Relaxed surfaces of BaAg2S2 (Pnma)

Miller indices refer to the conventional cell with roughly a = 9.9 Å, b = 4.3 Å, c = 10.8 Å. A slab's termination, or an adsorbate's site, needn't be the most stable one. Unless it was free, the lattice is the bulk crystal's, which may come from another functional.

A (010) slab (24 Ag, 12 Ba and 24 S atoms), relaxed in r2SCAN+rVV10 with the first 20 atoms held:
60
Lattice="10.0485 0 0 0 10.8917 0 0 0 26.3216" pbc="T T F"
Ag 4.434 1.01 12.109
S 0.168 2.02 12.109
S 5.192 3.426 12.109
Ag 9.458 4.436 12.109
S 1.801 5.667 12.109
Ag 4.301 5.998 12.109
Ba 7.516 7.507 12.109
Ba 2.491 8.83 12.109
Ag 9.326 10.339 12.109
S 6.825 10.671 12.109
S 3.223 0.221 14.213
Ag 0.723 0.552 14.213
Ba 7.557 2.062 14.213
Ba 2.533 3.384 14.213
Ag 5.747 4.894 14.213
S 8.248 5.225 14.213
Ag 0.59 6.455 14.213
S 4.856 7.466 14.213
S 9.88 8.872 14.213
Ag 5.614 9.882 14.213
S 0.967 6.4 7.325
S 5.991 9.938 7.325
Ag 7.832 0.542 7.457
Ag 2.808 4.903 7.457
S 9.775 1.851 7.886
S 4.751 3.595 7.886
Ag 4.877 1.175 8.089
Ag 9.902 4.27 8.089
Ba 8.083 7.634 8.063
Ba 3.059 8.704 8.063
Ag 0.517 0.246 9.575
Ag 5.541 5.2 9.575
Ag 0.858 6.322 9.904
Ag 5.883 10.016 9.904
S 3.172 0.163 9.977
S 8.196 5.283 9.977
S 4.955 7.558 10.132
S 9.979 8.78 10.132
Ba 7.532 2.325 10.198
Ba 2.508 3.121 10.198
Ba 7.541 7.771 16.124
Ba 2.516 8.567 16.124
S 0.069 2.112 16.189
S 5.093 3.334 16.189
S 1.853 5.609 16.344
S 6.877 10.729 16.344
Ag 4.166 0.876 16.418
Ag 9.19 4.57 16.418
Ag 4.508 5.692 16.747
Ag 9.532 10.646 16.747
Ag 0.147 6.621 18.232
Ag 5.171 9.716 18.232
Ba 6.989 2.188 18.258
Ba 1.965 3.258 18.258
S 5.297 7.297 18.436
S 0.273 9.041 18.436
Ag 7.241 5.988 18.865
Ag 2.217 10.349 18.865
S 4.057 0.954 18.997
S 9.081 4.492 18.997

A (012) slab (32 Ag, 16 Ba and 32 S atoms), relaxed in r2SCAN+rVV10 with the first 30 atoms held:
80
Lattice="10.0485 0 0 0 13.7652 0 0 0 28.8501" pbc="T T F"
Ag 9.458 9.301 12.143
S 4.856 12.985 12.33
Ag 9.326 2.78 12.422
Ba 7.557 6.135 12.356
S 6.825 3.042 12.625
S 1.801 10.274 12.895
Ag 4.301 10.537 13.098
S 9.88 0.332 13.19
Ba 2.533 7.182 13.164
Ag 4.434 4.016 13.377
Ag 5.614 1.131 13.808
S 0.168 4.815 13.995
Ba 7.516 11.731 14.021
Ag 5.747 8.376 14.087
S 8.248 8.638 14.29
S 3.223 2.105 14.56
Ag 0.723 2.367 14.763
Ba 2.491 12.777 14.829
S 5.192 5.928 14.855
Ag 0.59 9.612 15.042
Ag 9.458 6.727 15.473
Ba 7.557 3.561 15.686
S 4.856 10.411 15.66
Ag 9.326 0.206 15.752
S 6.825 0.469 15.955
S 1.801 7.701 16.225
Ag 4.301 7.963 16.428
Ba 2.533 4.608 16.494
S 9.88 11.523 16.52
Ag 4.434 1.442 16.707
S 3.279 6.973 7.827
S 1.559 12.186 7.906
Ba 2.953 3.944 8.247
S 5.295 10.942 8.199
Ag 3.916 13.089 8.632
Ag 0.859 0.487 8.771
Ag 1.323 6.882 9.088
Ba 7.144 8.714 9.121
S 4.707 1.642 9.152
S 6.763 5.616 9.215
Ag 9.789 11.691 9.299
Ag 8.55 4.1 9.469
Ba 2.855 9.743 9.47
S 0.266 2.55 9.776
Ag 4.404 6.54 10.058
Ag 5.648 3.699 10.394
Ag 5.493 11.501 10.532
Ba 7.288 0.625 10.556
S 9.757 7.337 10.681
S 8.139 11.213 10.913
S 3.144 4.621 11.288
Ag 0.649 5.002 11.289
Ba 2.707 1.495 11.567
S 5.134 8.467 11.559
Ag 0.44 12.071 11.965
Ag 5.464 12.437 16.885
S 0.11 2.276 17.291
Ba 7.732 9.248 17.283
Ag 5.673 5.741 17.561
S 8.168 6.122 17.563
S 3.115 13.295 17.937
S 4.733 3.406 18.169
Ba 2.264 10.118 18.294
Ag 0.469 13.007 18.318
Ag 0.624 7.044 18.456
Ag 9.429 4.203 18.792
S 5.29 8.193 19.074
Ba 7.88 1 19.38
Ag 3.526 6.642 19.382
S 1.738 5.127 19.635
Ag 4.765 12.817 19.551
Ba 2.119 2.029 19.729
S 9.731 9.101 19.698
Ag 6.347 3.861 19.762
Ag 5.883 10.255 20.079
Ag 8.941 11.419 20.218
Ba 7.977 6.799 20.603
S 0.27 13.566 20.651
S 6.584 12.322 20.944
S 8.303 3.77 21.023

A (111) slab (24 Ag, 12 Ba and 24 S atoms), relaxed in r2SCAN+rVV10 with the first 24 atoms held:
60
Lattice="10.8943 0 0 1.6259 11.5628 0 0 0 27.1194" pbc="T T F"
Ag 3.39 8.285 11.371
S 2.187 3.51 11.557
S 2.69 10.659 11.906
Ag 1.488 5.884 12.092
Ba 9.816 3.243 12.431
Ba 10.59 9.029 12.416
Ag 8.146 6.145 12.723
Ag 6.122 2.005 12.77
Ag 1.886 1.404 13.094
S 8.328 0.536 13.227
S 7.324 8.683 13.263
S 3.693 6.733 13.375
S 10.453 6.133 13.744
S 4.193 0.768 13.893
S 6.822 4.183 13.857
Ag 12.26 11.462 14.025
Ag 8.024 10.861 14.35
Ag 6 6.721 14.396
Ba 3.556 3.837 14.703
Ba 4.33 9.624 14.688
Ag 1.764 6.982 15.028
S 0.562 2.207 15.213
S 11.959 9.356 15.563
Ag 10.757 4.581 15.749
S 3.214 4.625 7.225
Ag 3.952 6.584 8.304
Ag 4.408 3.151 8.583
Ba 0.741 4.519 8.894
Ba 12.319 10.143 8.945
S 10.036 1.746 9.135
S 4.75 8.647 9.227
Ag 6.68 7.231 9.411
Ag 7.83 3.042 9.493
S 9.276 9.956 9.617
Ag 9.438 7.519 9.713
S 1.114 7.335 10.055
S 5.718 1.97 10.187
S 8.205 5.444 10.167
Ag 1.097 1.349 10.553
Ag 8.294 0.564 10.697
Ba 6.488 10.633 10.934
Ba 5.114 4.938 11.228
Ba 9.032 7.928 15.891
Ba 7.658 2.233 16.186
Ag 4.226 0.739 16.422
Ag 2.154 11.517 16.567
S 8.429 10.896 16.932
S 5.942 7.422 16.953
S 2.137 5.531 17.064
Ag 4.708 5.347 17.407
S 4.87 2.91 17.502
Ag 6.316 9.824 17.627
Ag 7.466 5.635 17.708
S 9.396 4.219 17.892
S 4.11 11.12 17.984
Ba 1.827 2.723 18.174
Ba 2.511 8.347 18.225
Ag 9.738 9.715 18.537
Ag 10.194 6.283 18.816
S 10.932 8.241 19.894

A (210) slab (32 Ag, 16 Ba and 32 S atoms), relaxed in r2SCAN+rVV10 with the first 28 atoms held:
80
Lattice="10.8917 0 0 0 13.1082 0 0 0 28.7052" pbc="T T F"
Ba 2.062 2.586 12.288
Ba 3.384 9.14 12.288
S 3.426 5.75 12.383
S 2.02 12.304 12.383
S 5.225 2.056 12.732
S 0.221 8.61 12.732
S 10.671 4.498 13.432
S 5.667 11.052 13.432
S 8.872 0.805 13.78
S 7.466 7.359 13.78
Ba 7.507 3.969 13.875
Ba 8.83 10.523 13.875
Ag 6.455 0.223 14.267
Ag 9.882 6.777 14.267
Ag 0.552 0.121 14.353
Ag 4.894 6.675 14.353
Ag 10.339 2.581 15.037
Ag 5.998 9.135 15.037
Ag 4.436 2.479 15.123
Ag 1.01 9.033 15.123
Ba 2.062 5.288 15.515
Ba 3.384 11.842 15.515
S 2.02 1.898 15.609
S 3.426 8.452 15.609
S 5.225 4.759 15.958
S 0.221 11.313 15.958
S 5.667 0.646 16.658
S 10.671 7.2 16.658
S 3.735 4.157 7.759
Ag 4.219 2.146 8.895
Ag 5.859 4.498 8.851
S 2.094 9.791 8.871
Ag 1.572 3.676 9.031
Ag 10.627 10.185 9.012
Ba 3.106 6.881 9.053
Ba 1.889 12.807 9.203
Ag 4.528 10.568 9.279
S 4.999 13.032 9.305
S 0.274 5.942 9.399
S 10.812 1.915 9.916
S 5.708 8.443 9.956
S 8.9 11.222 10.384
S 7.489 4.641 10.602
Ba 7.525 1.273 10.656
Ba 8.868 7.6 10.689
Ag 10.02 4.153 10.94
Ag 6.62 10.501 11.17
Ag 4.919 4.052 11.339
Ag 0.319 10.764 11.569
Ag 10.368 0.283 11.803
Ag 1.015 6.314 11.815
Ag 5.908 6.657 11.77
Ag 4.544 12.723 11.786
S 8.587 3.013 16.944
Ag 9.868 4.974 16.854
S 7.53 10.027 16.897
Ba 7.31 6.824 17.199
Ba 8.704 13.006 17.215
Ag 0.373 2.772 17.725
Ag 6.131 2.998 17.704
Ag 5.148 9.539 17.727
Ag 9.893 9.502 17.665
Ag 0.98 11.727 18.397
Ag 4.383 5.225 18.531
S 1.946 4.625 18.593
S 3.416 11.215 18.574
Ba 2.185 8.205 18.727
Ba 3.244 1.508 18.803
Ag 5.669 12.091 18.89
S 5.176 7.545 19.337
S 0.229 0.914 19.378
Ag 10.781 5.425 19.5
S 10.704 9.673 20.02
S 5.502 3.136 20.118
S 8.721 6.375 20.129
Ag 6.603 5.272 20.209
Ag 9.844 11.936 20.236
Ba 8.543 2.531 20.25
Ba 7.648 9.365 20.32
S 7.521 12.699 20.276

A (210) slab (64 Ag, 32 Ba and 64 S atoms), relaxed in r2SCAN+rVV10 with the first 64 atoms held:
160
Lattice="10.8917 0 0 0 26.2163 0 0 0 29.3898" pbc="T T F"
Ba 3.384 6.437 12.288
Ba 2.062 12.991 12.288
Ba 3.384 19.545 12.288
Ba 2.062 26.099 12.288
S 3.426 3.047 12.383
S 2.02 9.601 12.383
S 3.426 16.155 12.383
S 2.02 22.709 12.383
S 0.221 5.908 12.732
S 5.225 12.462 12.732
S 0.221 19.016 12.732
S 5.225 25.57 12.732
S 10.671 1.795 13.432
S 5.667 8.349 13.432
S 10.671 14.903 13.432
S 5.667 21.458 13.432
S 7.466 4.656 13.78
S 8.872 11.21 13.78
S 7.466 17.764 13.78
S 8.872 24.318 13.78
Ba 7.507 1.266 13.875
Ba 8.83 7.82 13.875
Ba 7.507 14.374 13.875
Ba 8.83 20.928 13.875
Ag 9.882 4.075 14.267
Ag 6.455 10.629 14.267
Ag 9.882 17.183 14.267
Ag 6.455 23.737 14.267
Ag 4.894 3.973 14.353
Ag 0.552 10.527 14.353
Ag 4.894 17.081 14.353
Ag 0.552 23.635 14.353
Ag 5.998 6.433 15.037
Ag 10.339 12.987 15.037
Ag 5.998 19.541 15.037
Ag 10.339 26.095 15.037
Ag 1.01 6.331 15.123
Ag 4.436 12.885 15.123
Ag 1.01 19.439 15.123
Ag 4.436 25.993 15.123
Ba 2.062 2.586 15.515
Ba 3.384 9.14 15.515
Ba 2.062 15.694 15.515
Ba 3.384 22.248 15.515
S 3.426 5.75 15.609
S 2.02 12.304 15.609
S 3.426 18.858 15.609
S 2.02 25.412 15.609
S 5.225 2.056 15.958
S 0.221 8.61 15.958
S 5.225 15.164 15.958
S 0.221 21.718 15.958
S 10.671 4.498 16.658
S 5.667 11.052 16.658
S 10.671 17.606 16.658
S 5.667 24.16 16.658
S 8.872 0.805 17.007
S 7.466 7.359 17.007
S 8.872 13.913 17.007
S 7.466 20.467 17.007
Ba 7.507 3.969 17.101
Ba 8.83 10.523 17.101
Ba 7.507 17.077 17.101
Ba 8.83 23.631 17.101
S 1.549 7.693 7.629
S 3.783 14.52 7.86
Ag 0.996 5.604 8.594
Ag 3.551 6.942 8.805
Ag 10.375 8.004 8.879
Ag 5.907 15.018 8.911
Ba 3.101 17.415 8.948
Ag 4.47 12.55 8.955
Ag 1.606 14.163 9.084
S 2.006 20.226 9.067
Ba 3.535 3.237 9.21
Ba 2.064 10.283 9.178
Ba 2.183 23.403 9.174
S 3.269 0.285 9.301
Ag 0.904 1.095 9.287
Ag 4.388 20.765 9.264
S 0.306 3.513 9.364
S 5.109 10.277 9.371
S 0.29 16.346 9.374
S 5.197 23.058 9.393
S 5.355 5.828 9.93
S 10.847 12.305 9.946
S 5.808 18.692 9.88
S 10.53 25.289 10.037
Ba 8.94 18.263 10.5
S 7.43 2.094 10.569
S 8.79 8.534 10.591
Ba 7.578 11.774 10.601
Ag 5.251 0.849 10.687
Ba 8.702 4.92 10.729
S 7.544 15.004 10.669
Ba 7.553 24.413 10.69
S 8.909 21.547 10.76
Ag 6.286 7.988 10.859
Ag 10.077 14.63 10.935
Ag 0.447 20.818 10.866
Ag 6.479 20.971 11.035
Ag 9.679 1.151 11.161
Ag 4.963 14.52 11.378
Ag 0.361 8.007 11.47
Ag 0.972 3.511 11.812
Ag 5.804 3.546 11.763
Ag 4.521 10.107 11.814
Ag 10.378 10.636 11.771
Ag 1.024 16.796 11.782
Ag 6.013 17.107 11.775
Ag 4.447 23.235 11.809
Ag 10.502 23.371 11.751
Ag 6.47 0.164 17.608
Ag 4.932 6.324 17.618
Ag 9.967 6.853 17.576
Ag 0.358 13.414 17.627
Ag 6.418 13.449 17.577
Ag 5.057 19.805 17.639
Ag 9.893 19.941 17.581
Ag 0.567 26.069 17.615
Ag 5.807 8.953 17.92
Ag 10.409 2.44 18.011
Ag 4.233 15.809 18.229
Ag 1.033 22.205 18.355
Ag 4.631 2.33 18.455
Ag 0.84 8.972 18.531
Ag 5.893 22.358 18.523
S 3.463 21.629 18.63
S 2.099 1.955 18.721
Ba 3.256 12.039 18.661
Ag 10.697 16.111 18.702
Ba 2.107 18.763 18.699
Ba 2.132 5.186 18.788
S 3.345 8.425 18.798
S 1.984 14.866 18.82
Ba 3.494 24.913 18.889
S 5.401 4.655 19.444
S 5.084 17.887 19.353
S 10.801 11.132 19.459
S 0.362 24.484 19.51
S 5.736 0.614 20.016
S 10.554 6.683 20.019
S 5.752 13.446 20.026
S 10.643 20.118 19.997
Ag 6.35 15.865 20.103
S 8.714 16.675 20.089
Ag 9.834 22.411 20.126
Ba 7.51 6.677 20.212
Ba 8.981 13.723 20.18
Ba 7.629 19.773 20.215
Ag 7.051 2.797 20.306
S 7.452 22.95 20.323
Ag 9.915 4.409 20.435
Ba 8.546 25.761 20.442
Ag 0.461 1.942 20.479
Ag 4.929 8.955 20.51
Ag 8.997 10.018 20.585
Ag 6.442 11.356 20.796
S 9.229 2.439 21.53
S 6.994 9.267 21.761
